Relaxed crystal structures

NaGeP (R3m), relaxed in PBE:
{"group": "R3m", "cell": {"a": 3.66, "c": 17.432}, "sites": [["Ge", "3a", 0, 0, 0], ["P", "3a", 0, 0, 0.7347], ["Na", "3a", 0, 0, 0.5254]]}

NaGeP (R3m), relaxed in r2SCAN:
{"group": "R3m", "cell": {"a": 3.628, "c": 17.22}, "sites": [["Ge", "3a", 0, 0, 0], ["P", "3a", 0, 0, 0.7345], ["Na", "3a", 0, 0, 0.5263]]}

NaSiP (R3m), relaxed in PBE:
{"group": "R3m", "cell": {"a": 3.534, "c": 17.52}, "sites": [["Si", "3a", 0, 0, 0], ["P", "3a", 0, 0, 0.7304], ["Na", "3a", 0, 0, 0.5284]]}

NaGeP (P63mc), relaxed in PBE:
{"group": "P6_3mc", "cell": {"a": 3.656, "c": 11.735}, "sites": [["Ge", "2b", "1/3", "2/3", 0], ["P", "2b", "1/3", "2/3", 0.6014], ["Na", "2a", 0, 0, 0.2839]]}

Na2Ge2AsP (R3m), relaxed in PBE:
{"group": "R3m", "cell": {"a": 3.733, "c": 35.073}, "sites": [["Ge", "3a", 0, 0, 0], ["P", "3a", 0, 0, 0.3667], ["Na", "3a", 0, 0, 0.7615], ["Ge", "3a", 0, 0, 0.4971], ["As", "3a", 0, 0, 0.8668], ["Na", "3a", 0, 0, 0.2643]]}

Na3Ge3AsP2 (P3m1), relaxed in r2SCAN:
{"group": "P3m1", "cell": {"a": 3.678, "c": 17.255}, "sites": [["Ge", "1a", 0, 0, 0], ["P", "1b", "1/3", "2/3", 0.0671], ["Na", "1c", "2/3", "1/3", 0.1916], ["Ge", "1b", "1/3", "2/3", 0.3302], ["P", "1c", "2/3", "1/3", 0.3973], ["Na", "1a", 0, 0, 0.5216], ["Ge", "1c", "2/3", "1/3", 0.6596], ["As", "1a", 0, 0, 0.7326], ["Na", "1b", "1/3", "2/3", 0.8616]]}

Na3Ge3AsP2 (R3m), relaxed in r2SCAN:
{"group": "R3m", "cell": {"a": 3.675, "c": 52.089}, "sites": [["Ge", "3a", 0, 0, 0], ["P", "3a", 0, 0, 0.6889], ["Na", "3a", 0, 0, 0.3966], ["Ge", "3a", 0, 0, 0.7761], ["P", "3a", 0, 0, 0.4651], ["Na", "3a", 0, 0, 0.1727], ["Ge", "3a", 0, 0, 0.5528], ["As", "3a", 0, 0, 0.9104], ["Na", "3a", 0, 0, 0.2862]]}
